Relaxed structures from a DFT study of an adlayer of CH3O on Si-terminated hexagonal MoSi2(10-11)

They can include metastable forms and reference structures, such as a clean host or a free molecule. Learned potentials proposed many of the starting structures, and made any amorphous part.

A slab (C12H36Mo18O12Si42), relaxed in rev-vdW-DF2 with the first 27 atoms held:
120
Lattice="10.3614 0 0 -1.1248 10.3002 0 0 0 25" pbc="T T F"
Si 4.466 0.665 6
Si 9.451 2.389 6.018
Si 7.545 4.098 6
Si 2.169 5.822 6.018
Si 0.262 7.532 6
Si 5.248 9.255 6.018
Si 1.502 1.751 6.596
Si 4.58 5.184 6.596
Si 7.659 8.617 6.596
Si 7.383 1.099 7.139
Mo 5.476 2.832 7.148
Si 0.1 4.532 7.139
Mo 8.555 6.265 7.148
Si 3.179 7.965 7.139
Mo 1.273 9.699 7.148
Mo 9.818 0.487 7.717
Mo 2.536 3.92 7.717
Mo 5.614 7.354 7.717
Si 3.408 1.566 8.296
Mo 8.417 3.292 8.287
Si 6.487 4.999 8.296
Mo 1.134 6.726 8.287
Si -0.796 8.433 8.296
Mo 4.213 10.159 8.287
Si 0.491 2.657 8.839
Si 3.57 6.09 8.839
Si 6.649 9.524 8.839
Si 1.415 0.355 9.331
Si 4.492 3.8 9.345
Si 6.375 2.112 9.404
Si 9.438 5.527 9.426
Si 7.556 7.243 9.367
Si 2.175 8.959 9.399
Si 8.746 1.439 10.048
Si 4.564 8.324 10.029
Si 1.453 4.856 10.057
Si 4.304 0.807 10.541
Mo 2.376 2.52 10.462
Mo 8.55 9.417 10.472
Si 7.357 4.3 10.592
Mo 5.44 5.971 10.577
Si 0.066 7.716 10.584
Mo 2.509 6.995 11.123
Mo 6.751 0.188 11.21
Mo 9.754 3.579 11.303
Si 0.334 1.261 11.531
Mo 5.276 3.033 11.609
Si 3.356 4.673 11.621
Mo 1.105 9.893 11.624
Mo 8.355 6.549 11.686
Si 6.434 8.143 11.719
Si 3.493 9.268 12.148
Si 7.611 2.443 12.163
Si 0.39 5.83 12.181
Si 2.713 1.748 12.723
Si 4.438 7.144 12.888
Si 5.704 4.84 13.155
O 4.215 2.103 13.445
O 0.35 8.83 13.449
O 7.209 5.62 13.489
Si 9.121 8.127 13.455
Si 6.521 10.261 13.534
Si 0.184 3.506 13.622
O 8.3 9.733 13.849
O 0.757 5.145 13.99
H 5.44 0.594 14.139
O 1.754 2.674 14.055
H 0.791 0.51 14.179
H 2.23 8.635 14.19
H 2.219 6.505 14.287
O 7.727 1.425 14.428
H 2.782 4.845 14.443
C 4.735 1.336 14.523
H 8.941 5.331 14.532
H 7.762 3.987 14.637
C 7.89 5.076 14.62
O 4.369 6.97 14.584
C 1.217 8.787 14.572
C 10.245 0.241 14.728
O 5.186 4.345 14.689
C 1.953 5.525 14.676
O 5.902 9.261 14.727
H 3.934 0.79 15.04
H 9.707 1.146 14.983
O 9.067 7.51 15.005
O 9.86 3.139 15.118
H 1.197 9.743 15.123
H 5.225 2.031 15.21
H 0.944 7.973 15.245
C 2.193 2.598 15.435
H 3.254 2.852 15.467
H 7.503 5.525 15.543
H 3.873 8.786 15.505
H -0.987 9.972 15.632
C 3.877 7.702 15.687
H 2.015 1.585 15.829
C 7.508 1.594 15.82
H 1.76 5.558 15.76
H 6.687 7.762 15.893
C 6.531 8.851 15.922
H 7.173 2.625 15.997
H 1.642 3.315 16.039
C 5.168 4.805 16.018
H 2.862 7.379 15.963
H 7.501 9.334 16.085
H 6.731 0.907 16.185
H 5.666 5.774 16.154
H 8.426 1.419 16.405
C 9.809 3.781 16.368
H -0.014 4.741 16.377
H 4.127 4.915 16.372
C 9.343 7.476 16.373
H -0.142 6.835 16.582
H 4.516 7.498 16.558
H 8.765 3.984 16.657
H 5.668 4.057 16.666
H -0.809 8.471 16.807
H 5.891 9.1 16.786
H 8.483 7.048 16.919
H -0.118 3.126 17.147

A slab (C12H36Mo18O12Si42), relaxed in rev-vdW-DF2 with the first 27 atoms held:
120
Lattice="10.3614 0 0 -1.1248 10.3002 0 0 0 25" pbc="T T F"
Si 4.466 0.665 6
Si 9.451 2.389 6.018
Si 7.545 4.098 6
Si 2.169 5.822 6.018
Si 0.262 7.532 6
Si 5.248 9.255 6.018
Si 1.502 1.751 6.596
Si 4.58 5.184 6.596
Si 7.659 8.617 6.596
Si 7.383 1.099 7.139
Mo 5.476 2.832 7.148
Si 0.1 4.532 7.139
Mo 8.555 6.265 7.148
Si 3.179 7.965 7.139
Mo 1.273 9.699 7.148
Mo 9.818 0.487 7.717
Mo 2.536 3.92 7.717
Mo 5.614 7.354 7.717
Si 3.408 1.566 8.296
Mo 8.417 3.292 8.287
Si 6.487 4.999 8.296
Mo 1.134 6.726 8.287
Si -0.796 8.433 8.296
Mo 4.213 10.159 8.287
Si 0.491 2.657 8.839
Si 3.57 6.09 8.839
Si 6.649 9.524 8.839
Si 1.415 0.355 9.331
Si 4.492 3.8 9.345
Si 6.375 2.112 9.404
Si 9.438 5.527 9.426
Si 7.555 7.244 9.367
Si 2.175 8.959 9.399
Si 8.746 1.439 10.048
Si 4.564 8.325 10.03
Si 1.452 4.856 10.057
Si 4.304 0.807 10.54
Mo 2.376 2.52 10.462
Mo 8.549 9.417 10.472
Si 7.357 4.301 10.592
Mo 5.44 5.971 10.578
Si 0.066 7.717 10.584
Mo 2.508 6.996 11.122
Mo 6.751 0.188 11.211
Mo 9.754 3.58 11.303
Si 0.334 1.262 11.531
Mo 5.276 3.033 11.608
Si 3.356 4.673 11.62
Mo 1.105 9.894 11.624
Mo 8.355 6.55 11.686
Si 6.435 8.144 11.719
Si 3.493 9.269 12.149
Si 7.611 2.443 12.162
Si 0.39 5.831 12.181
Si 2.714 1.748 12.723
Si 4.437 7.146 12.888
Si 5.705 4.841 13.152
O 4.215 2.105 13.444
O 0.351 8.832 13.45
O 7.209 5.621 13.489
Si 9.122 8.13 13.456
Si 6.52 10.263 13.535
Si 0.185 3.507 13.622
O 8.301 9.734 13.849
O 0.755 5.149 13.987
H 5.434 0.592 14.138
O 1.755 2.679 14.055
H 0.789 0.517 14.175
H 2.23 8.635 14.193
H 2.212 6.514 14.286
O 7.728 1.427 14.428
H 2.78 4.856 14.445
C 4.735 1.339 14.522
H 8.941 5.333 14.53
H 7.764 3.987 14.633
C 7.891 5.076 14.618
O 4.368 6.971 14.583
C 1.218 8.795 14.573
C 10.246 0.243 14.727
O 5.185 4.346 14.687
C 1.948 5.533 14.675
O 5.902 9.263 14.729
H 3.933 0.798 15.045
H 9.706 1.145 14.986
O 9.066 7.511 15.006
O 9.861 3.143 15.118
H 1.203 9.757 15.114
H 5.231 2.034 15.206
H 0.941 7.988 15.254
C 2.195 2.606 15.435
H 3.256 2.861 15.466
H 7.504 5.524 15.543
H 3.871 8.787 15.506
H -0.98 9.973 15.629
C 3.877 7.702 15.687
H 2.017 1.595 15.832
C 7.508 1.599 15.819
H 1.753 5.566 15.759
H 6.691 7.769 15.899
C 6.53 8.858 15.926
H 7.173 2.63 15.996
H 1.645 3.325 16.037
C 5.169 4.808 16.015
H 2.864 7.378 15.965
H 5.666 5.777 16.15
H 7.498 9.345 16.09
H 6.732 0.911 16.186
H 8.427 1.425 16.405
C 9.809 3.789 16.367
H -0.025 4.756 16.369
H 4.128 4.918 16.369
C 9.339 7.478 16.374
H -0.132 6.857 16.585
H 4.519 7.5 16.557
H 8.764 3.982 16.659
H 5.669 4.061 16.663
H -0.841 8.476 16.814
H 5.888 9.106 16.788
H 8.487 7.026 16.915
H -0.107 3.143 17.146

A slab (C12H36Mo18O12Si42), relaxed in rev-vdW-DF2 with the first 27 atoms held:
120
Lattice="10.3614 0 0 -1.1248 10.3002 0 0 0 25" pbc="T T F"
Si 4.466 0.665 6
Si 9.451 2.389 6.018
Si 7.545 4.098 6
Si 2.169 5.822 6.018
Si 0.262 7.532 6
Si 5.248 9.255 6.018
Si 1.502 1.751 6.596
Si 4.58 5.184 6.596
Si 7.659 8.617 6.596
Si 7.383 1.099 7.139
Mo 5.476 2.832 7.148
Si 0.1 4.532 7.139
Mo 8.555 6.265 7.148
Si 3.179 7.965 7.139
Mo 1.273 9.699 7.148
Mo 9.818 0.487 7.717
Mo 2.536 3.92 7.717
Mo 5.614 7.354 7.717
Si 3.408 1.566 8.296
Mo 8.417 3.292 8.287
Si 6.487 4.999 8.296
Mo 1.134 6.726 8.287
Si -0.796 8.433 8.296
Mo 4.213 10.159 8.287
Si 0.491 2.657 8.839
Si 3.57 6.09 8.839
Si 6.649 9.524 8.839
Si 1.396 0.372 9.344
Si 4.492 3.809 9.325
Si 6.39 2.132 9.45
Si 9.429 5.521 9.443
Si 7.559 7.22 9.376
Si 2.132 8.949 9.406
Si 8.745 1.531 10.078
Si 1.464 4.872 10.051
Si 4.532 8.283 10.074
Mo 2.418 2.545 10.433
Si 4.26 0.817 10.453
Mo 5.462 5.963 10.473
Mo 8.473 9.438 10.485
Si 0.041 7.743 10.604
Si 7.433 4.153 10.848
Mo 6.633 0.142 11.146
Mo 9.94 3.659 11.234
Mo 2.487 7.035 11.284
Si 3.402 4.75 11.571
Si 6.486 8.15 11.58
Mo 1.068 9.955 11.599
Si 0.335 1.3 11.706
Mo 5.209 3.115 11.684
Mo 8.353 6.499 11.727
Si 0.384 5.878 12.175
Si 3.417 9.341 12.184
Si 8.718 0.31 12.576
Si 3.217 1.771 12.646
Si 6.537 1.657 13.078
Si 5.665 4.748 13.438
O 7.274 5.399 13.518
Si 9.036 8.052 13.546
O 0.14 8.982 13.525
Si 3.221 7.064 13.617
Si 0.485 3.301 13.672
O 4.925 6.447 13.886
O 2.179 2.572 13.961
O 3.587 8.796 13.983
O 7.94 9.47 14.008
H 8.13 3.612 14.177
H 5.903 8.248 14.19
H 9.104 5.107 14.32
C 8.112 4.683 14.428
O 0.86 4.739 14.498
H 1.445 10.132 14.591
H 0.884 0.357 14.699
H 4.66 0.404 14.711
O 6.821 1.392 14.699
C 5.738 7.305 14.725
C 0.419 9.778 14.682
O 10.066 2.407 14.901
H 6.698 6.818 14.89
H 3.922 2.614 15.044
O 5.458 4.161 15.007
O 2.646 6.652 15.129
O 9.12 7.402 15.105
C 3.689 9.691 15.102
C 2.845 2.695 15.233
H 8.753 0.704 15.32
C 7.717 9.923 15.36
H 7.761 4.811 15.465
H 2.651 3.69 15.647
H 0.303 9.176 15.6
H 4.687 9.625 15.551
H 5.231 7.479 15.682
H 6.788 9.483 15.75
C 0.546 5.125 15.82
H 0.456 6.21 15.835
H 2.918 9.467 15.841
H 2.508 1.904 15.921
C 6.574 1.829 16.006
H 8.557 9.633 15.99
H 5.497 1.925 16.217
H 7.052 2.798 16.206
H -0.404 4.686 16.157
H 4.393 5.466 16.213
C -0.063 2.239 16.291
C 5.217 4.745 16.262
C 8.707 7.339 16.444
H 0.28 1.212 16.505
H 1.332 4.817 16.532
C 2.685 7.14 16.45
H 7.66 7.646 16.592
H 1.843 7.829 16.643
H 6.995 1.079 16.704
H 0.686 2.921 16.706
H 6.112 5.252 16.673
H 3.622 7.66 16.704
H 9.353 2.398 16.84
H 8.799 6.304 16.809
H 4.931 3.949 16.973
H 9.34 7.977 17.094
H 2.583 6.295 17.151

A slab (C13H39Mo18O13Si42), relaxed in rev-vdW-DF2 with the first 27 atoms held:
125
Lattice="10.3614 0 0 -1.1248 10.3002 0 0 0 25" pbc="T T F"
Si 4.466 0.665 6
Si 9.451 2.389 6.018
Si 7.545 4.098 6
Si 2.169 5.822 6.018
Si 0.262 7.532 6
Si 5.248 9.255 6.018
Si 1.502 1.751 6.596
Si 4.58 5.184 6.596
Si 7.659 8.617 6.596
Si 7.383 1.099 7.139
Mo 5.476 2.832 7.148
Si 0.1 4.532 7.139
Mo 8.555 6.265 7.148
Si 3.179 7.965 7.139
Mo 1.273 9.699 7.148
Mo 9.818 0.487 7.717
Mo 2.536 3.92 7.717
Mo 5.614 7.354 7.717
Si 3.408 1.566 8.296
Mo 8.417 3.292 8.287
Si 6.487 4.999 8.296
Mo 1.134 6.726 8.287
Si -0.796 8.433 8.296
Mo 4.213 10.159 8.287
Si 0.491 2.657 8.839
Si 3.57 6.09 8.839
Si 6.649 9.524 8.839
Si 4.488 3.808 9.312
Si 1.395 0.369 9.356
Si 6.383 2.118 9.438
Si 9.433 5.538 9.432
Si 7.558 7.222 9.367
Si 2.138 8.95 9.411
Si 8.74 1.525 10.071
Si 1.458 4.887 10.052
Si 4.531 8.286 10.072
Si 4.24 0.832 10.494
Mo 2.404 2.56 10.458
Mo 5.457 5.961 10.474
Mo 8.485 9.432 10.477
Si 0.045 7.738 10.618
Si 7.4 4.138 10.807
Mo 6.65 0.146 11.123
Mo 9.92 3.666 11.153
Mo 2.503 7.051 11.294
Si 3.426 4.768 11.513
Si 6.486 8.15 11.58
Mo 1.081 9.974 11.633
Si 0.323 1.305 11.711
Mo 5.16 3.041 11.674
Mo 8.341 6.479 11.687
Si 0.383 5.855 12.24
Si 3.461 9.332 12.177
Si 8.729 0.297 12.539
Si 3.353 1.562 13.014
Si 6.634 1.715 13.037
Si 5.707 4.623 13.424
O 7.286 5.329 13.419
Si 0.417 3.381 13.508
Si 8.951 8.046 13.478
O 0.096 8.885 13.461
Si 3.375 7.078 13.582
O 2.106 2.846 13.822
O 4.979 6.269 13.892
O 3.894 8.738 13.921
O 7.919 9.492 13.981
O 0.701 5.016 14.141
H 8.177 3.609 14.18
H 9.106 5.136 14.214
H 2.869 4.709 14.344
H 6.348 7.753 14.343
C 8.142 4.687 14.361
H 5.697 9.556 14.5
O 3.849 1.188 14.648
O 7.168 1.628 14.614
H 1.757 9.344 14.556
C 2.86 3.686 14.713
C 0.672 9.342 14.677
H 3.868 3.296 14.751
H 1.455 0.068 14.861
H 5.343 0.167 14.93
O -0.254 2.647 14.881
C 5.834 6.936 14.855
C 4.678 9.487 14.875
O 5.659 4.08 15.035
O 8.917 7.377 15.024
O 2.79 6.769 15.132
H 9.172 0.865 15.153
H 6.578 6.247 15.233
C 8.032 10.088 15.298
H 7.807 4.86 15.398
C 0.551 5.467 15.494
H 0.494 6.551 15.476
H 0.395 8.69 15.52
H 2.427 3.667 15.718
H 5.225 7.284 15.687
H 8.946 9.749 15.784
C 3.305 1.181 15.941
H -0.372 5.063 15.924
H 4.647 9.007 15.856
H 7.168 9.786 15.903
H 2.232 1.411 15.957
C 6.822 1.865 15.953
H 5.739 1.937 16.088
H 1.404 5.154 16.103
H 4.416 5.27 16.214
C -0.026 2.615 16.274
H 7.287 2.795 16.311
C 5.242 4.547 16.291
H 2.671 8.508 16.287
H 3.449 0.192 16.415
C 2.773 7.418 16.378
C 8.586 7.406 16.382
H 7.201 1.031 16.571
H 0.054 1.569 16.621
H 3.811 1.923 16.587
H 0.889 3.132 16.593
H 7.585 7.829 16.572
H 9.484 3.074 16.809
H 8.589 6.375 16.78
H 4.888 3.695 16.896
H 6.074 5.019 16.852
H 1.911 7.052 16.965
H 3.682 7.199 16.971
H 9.315 7.992 16.977

A slab (C13H39Mo18O13Si42), relaxed in rev-vdW-DF2 with the first 27 atoms held:
125
Lattice="10.3614 0 0 -1.1248 10.3002 0 0 0 25" pbc="T T F"
Si 4.466 0.665 6
Si 9.451 2.389 6.018
Si 7.545 4.098 6
Si 2.169 5.822 6.018
Si 0.262 7.532 6
Si 5.248 9.255 6.018
Si 1.502 1.751 6.596
Si 4.58 5.184 6.596
Si 7.659 8.617 6.596
Si 7.383 1.099 7.139
Mo 5.476 2.832 7.148
Si 0.1 4.532 7.139
Mo 8.555 6.265 7.148
Si 3.179 7.965 7.139
Mo 1.273 9.699 7.148
Mo 9.818 0.487 7.717
Mo 2.536 3.92 7.717
Mo 5.614 7.354 7.717
Si 3.408 1.566 8.296
Mo 8.417 3.292 8.287
Si 6.487 4.999 8.296
Mo 1.134 6.726 8.287
Si -0.796 8.433 8.296
Mo 4.213 10.159 8.287
Si 0.491 2.657 8.839
Si 3.57 6.09 8.839
Si 6.649 9.524 8.839
Si 4.488 3.808 9.312
Si 1.395 0.369 9.356
Si 6.384 2.117 9.438
Si 9.433 5.536 9.432
Si 7.558 7.222 9.367
Si 2.138 8.949 9.411
Si 8.741 1.524 10.072
Si 1.459 4.885 10.051
Si 4.532 8.285 10.071
Si 4.241 0.83 10.494
Mo 2.404 2.559 10.458
Mo 5.457 5.96 10.474
Mo 8.485 9.43 10.476
Si 0.045 7.737 10.617
Si 7.401 4.137 10.807
Mo 6.65 0.144 11.123
Mo 9.921 3.663 11.154
Mo 2.503 7.048 11.293
Si 3.426 4.766 11.513
Si 6.486 8.147 11.58
Mo 1.081 9.972 11.633
Si 0.323 1.302 11.711
Mo 5.161 3.039 11.674
Mo 8.341 6.476 11.688
Si 0.384 5.852 12.237
Si 3.461 9.328 12.177
Si 8.73 0.292 12.54
Si 3.354 1.558 13.014
Si 6.634 1.712 13.037
Si 5.708 4.619 13.426
O 7.287 5.326 13.421
Si 0.419 3.374 13.511
Si 8.955 8.04 13.479
O 0.098 8.882 13.462
Si 3.374 7.073 13.582
O 2.109 2.836 13.824
O 4.977 6.262 13.897
O 3.893 8.732 13.921
O 7.921 9.484 13.981
H 8.184 3.608 14.179
O 0.702 5 14.153
H 9.107 5.138 14.218
H 2.871 4.701 14.341
H 6.35 7.743 14.347
C 8.145 4.685 14.362
H 5.7 9.545 14.494
O 3.858 1.181 14.644
O 7.169 1.624 14.613
H 1.757 9.345 14.556
H 3.875 3.29 14.743
C 2.866 3.678 14.711
C 0.672 9.34 14.678
H 1.453 0.065 14.863
H 5.352 0.162 14.925
O -0.256 2.63 14.877
C 5.833 6.928 14.86
C 4.683 9.48 14.872
O 5.662 4.074 15.036
O 8.925 7.372 15.026
O 2.776 6.764 15.126
H 9.154 0.85 15.162
H 6.573 6.237 15.241
C 8.025 10.072 15.301
H 7.808 4.855 15.399
C 0.55 5.441 15.508
H 0.483 6.525 15.497
H 0.398 8.685 15.52
H 2.439 3.658 15.718
H 5.223 7.279 15.691
H 8.942 9.739 15.786
C 3.318 1.172 15.939
H -0.368 5.026 15.938
H 4.652 9.003 15.854
H 7.164 9.757 15.903
H 2.244 1.396 15.959
C 6.828 1.86 15.953
H 5.746 1.93 16.093
H 1.406 5.134 16.116
H 4.413 5.258 16.213
C -0.01 2.582 16.267
H 7.293 2.791 16.31
C 5.24 4.537 16.291
H 2.679 8.5 16.288
H 3.468 0.183 16.413
C 2.77 7.408 16.375
C 8.595 7.393 16.384
H 7.211 1.027 16.57
H 0.087 1.533 16.599
H 3.822 1.916 16.584
H 0.9 3.108 16.582
H 7.593 7.809 16.577
H 9.499 3.023 16.817
H 8.605 6.361 16.778
H 4.885 3.683 16.894
H 6.069 5.009 16.857
H 1.906 7.05 16.962
H 3.678 7.178 16.965
H 9.322 7.981 16.98

A slab (C13H39Mo18O13Si42), relaxed in rev-vdW-DF2 with the first 27 atoms held:
125
Lattice="10.3614 0 0 -1.1248 10.3002 0 0 0 25" pbc="T T F"
Si 4.466 0.665 6
Si 9.451 2.389 6.018
Si 7.545 4.098 6
Si 2.169 5.822 6.018
Si 0.262 7.532 6
Si 5.248 9.255 6.018
Si 1.502 1.751 6.596
Si 4.58 5.184 6.596
Si 7.659 8.617 6.596
Si 7.383 1.099 7.139
Mo 5.476 2.832 7.148
Si 0.1 4.532 7.139
Mo 8.555 6.265 7.148
Si 3.179 7.965 7.139
Mo 1.273 9.699 7.148
Mo 9.818 0.487 7.717
Mo 2.536 3.92 7.717
Mo 5.614 7.354 7.717
Si 3.408 1.566 8.296
Mo 8.417 3.292 8.287
Si 6.487 4.999 8.296
Mo 1.134 6.726 8.287
Si -0.796 8.433 8.296
Mo 4.213 10.159 8.287
Si 0.491 2.657 8.839
Si 3.57 6.09 8.839
Si 6.649 9.524 8.839
Si 4.487 3.807 9.312
Si 1.395 0.37 9.354
Si 6.382 2.118 9.438
Si 9.435 5.536 9.43
Si 7.56 7.221 9.365
Si 2.134 8.948 9.416
Si 8.739 1.527 10.067
Si 1.462 4.887 10.053
Si 4.528 8.283 10.071
Si 4.238 0.825 10.493
Mo 2.404 2.56 10.457
Mo 5.457 5.958 10.475
Mo 8.485 9.432 10.476
Si 0.048 7.745 10.618
Si 7.402 4.136 10.809
Mo 6.645 0.141 11.12
Mo 9.922 3.672 11.161
Mo 2.51 7.041 11.314
Si 3.432 4.758 11.517
Si 6.484 8.144 11.573
Mo 1.07 9.985 11.632
Si 0.312 1.316 11.71
Mo 5.165 3.03 11.674
Mo 8.344 6.478 11.685
Si 0.383 5.871 12.226
Si 3.46 9.315 12.186
Si 8.71 0.307 12.526
Si 3.339 1.547 12.995
Si 6.585 1.673 13.056
Si 5.749 4.586 13.432
O 7.326 5.292 13.42
Si 8.917 8.097 13.442
Si 0.442 3.409 13.53
O -0.003 9.073 13.495
Si 3.445 7.023 13.603
O 2.128 2.85 13.793
O 5.054 6.244 13.868
O 3.939 8.683 13.923
O 7.842 9.495 13.976
H 8.21 3.581 14.205
O 0.74 5.013 14.203
H 9.142 5.114 14.227
H 2.971 4.666 14.331
C 8.179 4.661 14.372
H 6.375 7.753 14.372
H 1.771 9.393 14.445
H 1.203 7.707 14.454
O 3.765 1.106 14.634
O 7.12 1.587 14.63
C 0.898 8.75 14.55
H 5.683 9.562 14.613
C 2.892 3.651 14.71
H 3.876 3.206 14.793
O -0.216 2.656 14.896
C 5.885 6.907 14.858
C 4.649 9.437 14.932
H 5.265 0.093 14.998
H 9.184 0.937 15.029
O 5.691 4.044 15.036
O 8.924 7.375 14.971
H 6.644 6.227 15.222
O 2.965 6.645 15.197
C 8.181 10.173 15.211
H 7.84 4.846 15.407
H 0.438 8.906 15.539
H 9.222 9.962 15.474
H 1.932 0.969 15.628
C 0.563 5.409 15.566
H 0.477 6.49 15.601
H 2.412 3.671 15.691
H 5.26 7.215 15.693
C 3.015 1.018 15.822
H 4.599 8.925 15.894
C 6.735 1.76 15.97
H -0.357 4.979 15.975
H 7.508 9.826 16.005
H 5.648 1.854 16.078
H 1.415 5.093 16.177
H 4.464 5.238 16.225
C -0.031 2.591 16.293
C 5.272 4.497 16.298
C 8.628 7.485 16.335
H 2.605 8.409 16.273
H 3.311 0.113 16.383
H 7.215 2.659 16.387
C 2.834 7.343 16.41
H 3.211 1.883 16.483
H 7.611 7.869 16.522
H 7.077 0.885 16.553
H -0.035 1.538 16.626
H 0.913 3.032 16.641
H 9.499 3.101 16.814
H 8.692 6.484 16.797
H 4.893 3.639 16.882
H 6.112 4.938 16.872
H 9.339 8.146 16.87
H 2.018 6.899 17.006
H 3.756 7.265 17.021

A slab (C15H45Mo18O15Si42), relaxed in rev-vdW-DF2 with the first 27 atoms held:
135
Lattice="10.3614 0 0 -1.1248 10.3002 0 0 0 25" pbc="T T F"
Si 4.466 0.665 6
Si 9.451 2.389 6.018
Si 7.545 4.098 6
Si 2.169 5.822 6.018
Si 0.262 7.532 6
Si 5.248 9.255 6.018
Si 1.502 1.751 6.596
Si 4.58 5.184 6.596
Si 7.659 8.617 6.596
Si 7.383 1.099 7.139
Mo 5.476 2.832 7.148
Si 0.1 4.532 7.139
Mo 8.555 6.265 7.148
Si 3.179 7.965 7.139
Mo 1.273 9.699 7.148
Mo 9.818 0.487 7.717
Mo 2.536 3.92 7.717
Mo 5.614 7.354 7.717
Si 3.408 1.566 8.296
Mo 8.417 3.292 8.287
Si 6.487 4.999 8.296
Mo 1.134 6.726 8.287
Si -0.796 8.433 8.296
Mo 4.213 10.159 8.287
Si 0.491 2.657 8.839
Si 3.57 6.09 8.839
Si 6.649 9.524 8.839
Si 1.408 0.376 9.323
Si 4.487 3.81 9.324
Si 7.566 7.243 9.323
Si 6.375 2.087 9.408
Si 9.454 5.521 9.408
Si 2.172 8.954 9.408
Si 8.76 1.427 10.057
Si 1.478 4.86 10.057
Si 4.556 8.294 10.057
Mo 2.37 2.541 10.47
Mo 5.449 5.974 10.47
Mo 8.528 9.407 10.47
Si 4.287 0.867 10.563
Si 7.365 4.3 10.563
Si 0.083 7.734 10.562
Mo 6.728 0.149 11.314
Mo 9.807 3.582 11.314
Mo 2.524 7.015 11.314
Si 0.313 1.269 11.59
Mo 5.261 3.078 11.614
Si 3.392 4.703 11.591
Mo 8.34 6.512 11.614
Si 6.471 8.136 11.59
Mo 1.057 9.945 11.613
Si 7.629 2.44 12.125
Si 0.346 5.874 12.125
Si 3.425 9.307 12.125
Si 2.715 1.307 13.304
O 4.257 2.053 13.343
Si 5.794 4.74 13.306
O 7.337 5.487 13.342
Si 8.873 8.173 13.305
O 0.055 8.92 13.341
Si 7.59 0.11 13.733
Si 0.308 3.545 13.734
Si 3.388 6.977 13.733
O 1.953 2.844 13.93
O 5.034 6.277 13.929
O 8.111 9.71 13.929
H 5.154 0.393 14.148
H 8.233 3.827 14.148
H 0.953 7.261 14.145
H 6.058 1.934 14.168
H 9.138 5.368 14.166
H 1.855 8.802 14.166
H 0.321 0.82 14.344
C 5.103 1.467 14.312
C 8.182 4.902 14.311
H 6.485 7.682 14.348
C 0.9 8.335 14.309
O 7.967 1.678 14.358
H 3.401 4.25 14.358
O 0.687 5.114 14.359
O 3.764 8.546 14.359
O 2.696 0.564 14.824
O 5.775 3.997 14.826
O 8.855 7.431 14.825
C 10.085 0.088 14.885
C 2.8 3.517 14.893
C 5.882 6.954 14.888
O -0.249 2.916 15.213
O 2.832 6.346 15.211
O 5.91 9.78 15.212
H 4.754 1.671 15.336
H 7.835 5.107 15.335
H 0.552 8.538 15.334
H 3.44 2.8 15.394
H 6.521 6.238 15.393
H -0.757 9.675 15.386
H 9.463 0.587 15.617
H 2.174 4.013 15.624
H 5.259 7.457 15.615
C 7.672 2.081 15.695
C 0.391 5.518 15.695
C 3.467 8.947 15.696
H 7.799 3.154 15.78
H 0.521 6.591 15.78
H 3.59 10.02 15.783
H 6.648 1.826 15.975
H 9.728 5.266 15.975
H 2.445 8.687 15.978
C 2.462 0.807 16.176
C 5.553 4.244 16.18
C 8.63 7.683 16.178
H 1.721 1.591 16.331
H 4.834 5.046 16.341
H 7.91 8.484 16.335
H 8.339 1.61 16.417
H 1.057 5.046 16.418
H 4.137 8.478 16.418
C -0.055 2.891 16.601
C 3.032 6.315 16.598
C 6.107 9.752 16.6
H 3.388 1.102 16.715
H 5.162 3.33 16.667
H 6.488 4.516 16.714
H 8.239 6.77 16.667
H -0.797 7.957 16.713
H 0.966 10.185 16.663
H 0.936 3.239 16.932
H 4.022 6.669 16.927
H 7.097 10.105 16.929
H -0.166 1.861 16.984
H 2.931 5.282 16.976
H 6.004 8.72 16.98
H 6.475 0.065 17.124
H 9.552 3.511 17.121
H 2.276 6.926 17.124
